Relaxed structures: P63/mcm Zr5Al3C(10-10) on Pm-3m LaSn3(110)

2 cells of Zr5Al3C(10-10) on 3 of LaSn3(110), with [1-210] along [1-11]; the film is strained by +4.2% and −0.2% in the plane and −1.4% along its normal. The learned potential PET-MAD placed the film on the substrate, for up to three pairs of terminations. DFT then relaxed up to 6 Å on each side of the interface, with the rest of the substrate held and the rest of the film rigid, and the same atoms of each slab alone.

The interface (24 Al, 8 C, 12 La, 36 Sn and 40 Zr atoms), relaxed in r2SCAN+rVV10:
120
Lattice="4.7812 6.7616 0 -9.5623 6.7616 0 0 0 40.32" pbc="T T F"
Sn -4.785 3.388 7.204
Sn -0.004 3.388 7.204
Sn -4.785 10.15 7.204
La 0 0.006 7.576
La -4.781 6.767 7.576
La 0 6.767 7.576
Sn -2.39 1.873 8.798
Sn -2.389 4.894 8.795
Sn 2.392 4.894 8.795
Sn -7.171 8.635 8.798
Sn -2.39 8.635 8.798
Sn -2.389 11.656 8.795
Sn -0.001 -0.001 10.733
La -0.002 3.381 10.743
Sn -4.782 6.761 10.733
Sn -0.001 6.761 10.733
La -4.784 10.143 10.743
La -0.002 10.143 10.743
Sn -2.391 1.69 12.312
Sn -7.172 5.071 12.312
Sn -2.391 5.071 12.312
Sn 2.391 5.071 12.312
Sn -7.172 8.452 12.312
Sn -2.391 8.452 12.312
La 0 0 14.002
Sn -4.781 3.381 14.002
Sn 0 3.381 14.002
La -4.781 6.762 14.002
La 0 6.762 14.002
Sn -4.781 10.142 14.002
Sn -2.41 1.768 15.635
Sn -2.41 5.035 15.617
Sn 2.409 4.994 15.635
Sn -7.154 8.489 15.617
Sn -2.375 8.456 15.555
Sn -2.407 11.829 15.554
Sn -4.782 6.763 17.314
La -4.642 10.113 17.263
La -0.14 10.174 17.263
La -0.001 3.383 17.353
Sn 4.504 6.699 17.929
Sn 0.276 6.827 17.93
Sn -7.087 5.402 18.897
Sn -2.478 8.125 18.898
Sn -2.488 2.095 19.01
Sn 2.487 4.671 19.01
Sn -2.444 5.18 18.966
Sn -7.121 8.347 18.967
Al 0.033 1.361 20.402
Al -4.646 4.513 20.439
Al -0.035 5.405 20.402
Al -4.918 9.014 20.438
Zr -0.04 8.374 20.792
Zr -4.743 11.915 20.793
Zr -2.392 10.144 21.001
Zr 2.389 6.764 21.154
Zr 1.712 3.305 21.716
Zr -1.715 3.462 21.716
Zr -3.066 6.662 21.721
Zr -6.498 6.866 21.721
Zr 0.114 1.023 23.243
C -2.391 5.071 23.239
Zr -0.116 5.743 23.242
C -7.175 8.457 23.239
C -0.001 3.383 23.284
Zr -4.67 4.407 23.262
Al 3.264 5.158 23.279
C -4.782 6.764 23.281
Al 1.515 8.369 23.278
Al -1.569 8.58 23.263
Zr -4.894 9.121 23.262
Al -3.214 11.709 23.262
Zr 1.732 3.274 24.852
Zr -1.735 3.492 24.851
Zr -3.051 6.657 24.852
Zr -6.513 6.871 24.851
Zr 2.388 6.763 25.562
Zr -2.394 10.144 25.562
Zr 0.001 8.455 25.685
Zr -4.781 11.836 25.685
Al 0.186 1.198 26.128
Al -4.595 4.578 26.128
Al -0.194 5.57 26.127
Al -4.975 8.951 26.127
Al -2.578 2.189 27.488
Al 2.583 4.577 27.49
Al -7.36 5.57 27.488
Al -2.198 7.958 27.49
Zr -2.394 5.074 27.93
Zr -7.175 8.455 27.93
Zr 0.001 3.385 28.054
Zr -4.78 6.766 28.054
Zr 0.666 6.869 28.749
Zr -4.115 10.249 28.749
Zr 4.117 6.66 28.753
Zr -0.664 10.04 28.753
Al 0.826 1.808 30.329
Al -0.829 4.959 30.326
Al -3.955 5.189 30.329
C 2.39 6.763 30.324
Al -5.61 8.34 30.326
C 0 8.453 30.33
C -2.392 10.144 30.324
C -4.781 11.834 30.33
Zr -2.508 2.353 30.352
Zr 2.51 4.408 30.354
Zr -7.289 5.734 30.352
Zr -2.272 7.789 30.354
Zr 4.12 6.669 31.874
Zr 0.657 6.858 31.873
Zr -0.661 10.049 31.874
Zr -4.124 10.239 31.873
Zr -0.006 3.386 32.522
Zr -4.787 6.767 32.522
Zr -2.381 5.079 32.712
Zr -7.162 8.459 32.712
Al -2.575 2.203 33.189
Al 2.552 4.579 33.195
Al -7.357 5.583 33.189
Al -2.229 7.959 33.195

The strained slab of P63/mcm Zr5Al3C(10-10) alone (24 Al, 8 C and 40 Zr atoms), relaxed in r2SCAN+rVV10:
72
Lattice="4.7812 6.7616 0 -9.5623 6.7616 0 0 0 25.92" pbc="T T F"
Al 0.15 1.189 6.547
Al -4.618 4.556 6.549
Al -0.182 5.6 6.547
Al -4.966 8.993 6.548
Zr 0.004 8.459 6.996
Zr -4.775 11.85 6.996
Zr 2.382 6.761 7.22
Zr -2.397 10.141 7.219
Zr 1.726 3.284 7.871
Zr -1.731 3.485 7.869
Zr -3.054 6.664 7.871
Zr -6.51 6.868 7.871
Zr 0.108 1.048 9.414
C -0.002 3.386 9.407
Zr -4.675 4.429 9.414
C -2.393 5.076 9.405
Al 3.216 5.188 9.428
Zr -0.109 5.722 9.414
C -4.783 6.767 9.406
Al 1.566 8.343 9.429
C -7.174 8.457 9.405
Al -1.566 8.569 9.428
Zr -4.89 9.103 9.414
Al -3.213 11.724 9.428
Zr 1.727 3.274 11.009
Zr -1.729 3.497 11.009
Zr -3.055 6.655 11.009
Zr -6.51 6.879 11.009
Zr 2.387 6.766 11.715
Zr -2.394 10.147 11.715
Zr 0 8.458 11.838
Zr -4.781 11.838 11.838
Al 0.186 1.2 12.281
Al -4.595 4.581 12.281
Al -0.194 5.573 12.28
Al -4.976 8.953 12.28
Al -2.579 2.191 13.641
Al 2.583 4.58 13.644
Al -7.36 5.572 13.641
Al -2.198 7.961 13.644
Zr -2.394 5.077 14.084
Zr -7.175 8.457 14.084
Zr 0.001 3.387 14.208
Zr -4.78 6.768 14.208
Zr 4.117 6.662 14.906
Zr 0.666 6.871 14.903
Zr -0.664 10.043 14.906
Zr -4.115 10.252 14.903
Al 0.826 1.81 16.482
Zr -2.508 2.356 16.506
Zr 2.509 4.41 16.508
Al -0.829 4.961 16.48
Al -3.955 5.191 16.482
Zr -7.289 5.737 16.506
C 2.389 6.766 16.478
Zr -2.272 7.791 16.508
Al -5.61 8.342 16.48
C 0 8.456 16.483
C -2.392 10.146 16.478
C -4.781 11.837 16.483
Zr 4.12 6.671 18.028
Zr 0.657 6.86 18.027
Zr -0.661 10.052 18.028
Zr -4.124 10.241 18.027
Zr -0.006 3.389 18.676
Zr -4.788 6.77 18.676
Zr -2.382 5.081 18.865
Zr -7.163 8.462 18.865
Al -2.576 2.205 19.343
Al 2.552 4.581 19.349
Al -7.357 5.586 19.343
Al -2.23 7.962 19.349

The interface (24 Al, 8 C, 12 La, 36 Sn and 40 Zr atoms), relaxed in r2SCAN+rVV10:
120
Lattice="4.7812 6.7616 0 -9.5623 6.7616 0 0 0 40.32" pbc="T T F"
Sn -7.196 8.316 6.708
Sn -2.415 8.316 6.708
Sn 2.366 8.316 6.708
Sn -4.81 6.716 7.735
Sn -0.029 6.716 7.735
Sn -4.81 13.478 7.735
La -0.007 3.381 8.251
La -4.788 10.143 8.251
La -0.006 10.143 8.251
Sn -7.167 8.202 9.679
Sn -2.385 8.202 9.679
Sn 2.396 8.202 9.679
Sn -2.394 5.01 9.932
Sn 2.387 5.01 9.932
Sn -2.394 11.772 9.932
La -0.001 0.038 11.531
Sn -4.789 3.389 11.487
Sn -0.008 3.389 11.487
La -4.782 6.799 11.531
La -0.001 6.799 11.531
Sn -4.789 10.15 11.487
Sn -2.391 1.69 13.139
Sn -7.172 5.071 13.139
Sn -2.391 5.071 13.139
Sn 2.391 5.071 13.139
Sn -7.172 8.452 13.139
Sn -2.391 8.452 13.139
Sn -0.006 0.045 14.76
La -0.032 3.421 14.775
Sn 0.014 6.816 14.775
La -4.82 3.46 14.857
Sn -4.812 6.82 14.858
La -4.686 10.194 14.901
Sn 2.333 4.946 16.434
Sn -2.352 8.322 16.367
Sn 2.331 8.42 16.357
Sn -7.163 8.45 16.391
Sn -2.406 4.993 16.518
Sn -7.123 5.144 16.548
La 4.624 6.711 17.921
La 0 6.626 17.984
La -4.625 6.751 18.177
Sn -0.468 9.912 18.563
Sn -4.312 10.119 18.572
Sn 0.141 2.998 19.261
Sn 2.528 4.627 19.493
Sn -2.412 4.562 19.621
Sn -7.235 5.598 19.65
Al -4.779 4.683 20.918
Al -4.985 8.759 20.899
Al 0.451 0.911 21.004
Al -0.023 5.52 21.008
Zr 0.239 8.489 21.282
Zr -2.308 9.828 21.37
Zr -4.72 11.639 21.386
Zr 2.516 6.707 21.567
Zr 1.855 3.174 22.213
Zr -2.896 6.499 22.164
Zr -1.534 3.292 22.263
Zr -6.396 6.731 22.277
Zr -4.52 4.268 23.744
C -2.249 4.93 23.735
Al -1.402 8.444 23.719
Zr -4.752 8.972 23.725
Al -3.013 11.489 23.733
Zr 0.27 0.877 23.788
C 0.155 3.239 23.793
Al 3.311 5.075 23.787
Zr 0.047 5.593 23.79
C -4.625 6.632 23.756
Al 1.672 8.227 23.79
C -7.025 8.325 23.797
Zr -2.895 6.521 25.327
Zr 1.879 3.138 25.364
Zr -1.592 3.358 25.372
Zr -6.36 6.708 25.357
Zr 2.533 6.623 26.063
Zr -2.248 10.003 26.063
Zr 0.146 8.314 26.186
Zr -4.635 11.695 26.186
Al 0.331 1.057 26.629
Al -4.45 4.438 26.629
Al -0.049 5.429 26.628
Al -4.83 8.81 26.628
Al -2.433 2.048 27.989
Al 2.728 4.437 27.991
Al -7.214 5.429 27.989
Al -2.053 7.817 27.991
Zr -2.248 4.933 28.431
Zr -7.029 8.314 28.431
Zr 0.147 3.244 28.555
Zr -4.635 6.625 28.555
Zr 4.262 6.519 29.254
Zr 0.812 6.728 29.251
Zr -0.519 9.9 29.254
Zr -3.97 10.109 29.251
Al 0.971 1.667 30.83
Al -0.684 4.818 30.827
Al -3.81 5.048 30.83
C 2.535 6.622 30.825
Al -5.465 8.199 30.827
C 0.145 8.313 30.831
C -2.246 10.003 30.825
C -4.636 11.694 30.831
Zr -2.362 2.212 30.853
Zr 2.655 4.267 30.855
Zr -7.144 5.593 30.853
Zr -2.127 7.648 30.855
Zr 4.266 6.528 32.376
Zr 0.802 6.717 32.375
Zr -0.516 9.909 32.376
Zr -3.979 10.098 32.375
Zr 0.139 3.246 33.023
Zr -4.642 6.626 33.023
Zr -2.236 4.938 33.213
Zr -7.017 8.319 33.213
Al -2.43 2.062 33.69
Al 2.697 4.438 33.697
Al -7.211 5.443 33.69
Al -2.084 7.819 33.697

The interface (24 Al, 8 C, 12 La, 36 Sn and 40 Zr atoms), relaxed in r2SCAN+rVV10:
120
Lattice="4.7812 6.7616 0 -9.5623 6.7616 0 0 0 40.32" pbc="T T F"
Sn -7.173 5.315 7.131
Sn -2.392 5.315 7.131
Sn 2.389 5.315 7.131
Sn -7.181 8.199 7.108
Sn -2.399 8.199 7.108
Sn 2.382 8.199 7.108
Sn -4.784 6.759 8.517
Sn -0.003 6.759 8.517
Sn 4.778 6.759 8.517
La -0.002 3.378 8.653
La -4.783 10.14 8.653
La -0.002 10.14 8.653
Sn -2.386 1.723 10.327
Sn -2.39 5.033 10.333
Sn 2.391 5.033 10.333
Sn -7.168 8.485 10.327
Sn -2.386 8.485 10.327
Sn -2.39 11.795 10.333
La 0 0 11.961
Sn -4.781 3.381 11.961
Sn 0 3.381 11.961
La -4.781 6.762 11.961
La 0 6.762 11.961
Sn -4.781 10.142 11.961
Sn -2.391 1.69 13.651
Sn -7.172 5.071 13.651
Sn -2.391 5.071 13.651
Sn 2.391 5.071 13.651
Sn -7.172 8.452 13.651
Sn -2.391 8.452 13.651
Sn 0.002 6.746 15.214
Sn -9.514 6.761 15.231
La 0.032 3.376 15.327
Sn -4.716 6.736 15.258
La -4.801 10.126 15.28
La -0.022 10.122 15.335
Sn -2.358 1.694 16.929
Sn -2.441 8.42 17.032
Sn -2.405 11.67 17.046
Sn -2.397 4.884 17.104
Sn -7.16 8.514 17.085
Sn 2.395 4.858 17.268
La 0.019 6.764 18.349
La -9.507 6.787 18.439
La -4.856 6.683 18.459
Sn -4.651 10.138 18.62
Sn -0.025 10.094 18.949
Sn 0.172 3.466 18.965
Al -2.552 4.996 20.321
Al -2.365 10.977 20.331
Al -7.281 8.31 20.414
Al 2.502 7.326 20.515
Zr 2.588 4.487 20.672
Zr -2.257 7.984 20.743
Zr 0.012 5.959 21.283
Zr -4.693 9.41 21.354
Zr -0.564 2.597 21.79
Zr -5.366 6.045 21.84
Zr 0.779 9.518 21.813
Zr -4.042 12.985 21.864
C 0.095 1.024 23.344
C -4.678 4.396 23.275
Al 1.069 4.45 23.327
Zr -2.39 5.032 23.312
Al -0.81 7.7 23.331
Zr -7.181 8.441 23.343
Zr -2.157 10.519 23.311
C -2.284 2.707 23.356
C -7.063 6.107 23.363
Zr 2.599 7.123 23.36
Al -3.703 7.82 23.366
Al -5.603 11.105 23.351
Zr -0.542 2.605 24.934
Zr -5.311 5.977 24.933
Zr 0.763 9.57 24.93
Zr -4.013 12.949 24.947
Zr 0.112 6.085 25.641
Zr -4.669 9.466 25.641
Zr 2.506 4.396 25.764
Zr -2.275 7.776 25.764
Al -2.47 4.891 26.206
Al 2.692 7.281 26.207
Al -7.251 8.272 26.206
Al -2.089 10.661 26.207
Al 0.308 3.899 27.569
Al -4.473 7.279 27.569
Al -0.073 8.272 27.567
Al -4.854 11.653 27.567
Zr 0.112 1.015 28.009
Zr -4.669 4.396 28.009
Zr -2.274 2.706 28.133
Zr -7.055 6.087 28.133
Zr 1.842 5.981 28.832
Zr -1.609 6.19 28.829
Zr -2.94 9.362 28.832
Zr -6.39 9.571 28.829
Al -1.45 1.129 30.408
Zr 0.234 3.729 30.433
Al -3.105 4.28 30.405
C 2.506 4.394 30.409
Al -6.231 4.51 30.408
C 0.114 6.085 30.403
Zr -4.547 7.11 30.433
Al -7.886 7.661 30.405
C -2.276 7.775 30.409
Zr -0.002 8.436 30.431
C -4.667 9.465 30.403
Zr -4.783 11.817 30.431
Zr 1.845 5.99 31.954
Zr -1.618 6.179 31.953
Zr -2.936 9.371 31.954
Zr -6.399 9.56 31.953
Zr -2.282 2.708 32.602
Zr -7.063 6.088 32.602
Zr 0.124 1.019 32.791
Zr -4.657 4.4 32.791
Al 0.276 3.9 33.275
Al -4.505 7.281 33.275
Al -0.07 8.286 33.268
Al -4.851 11.667 33.268
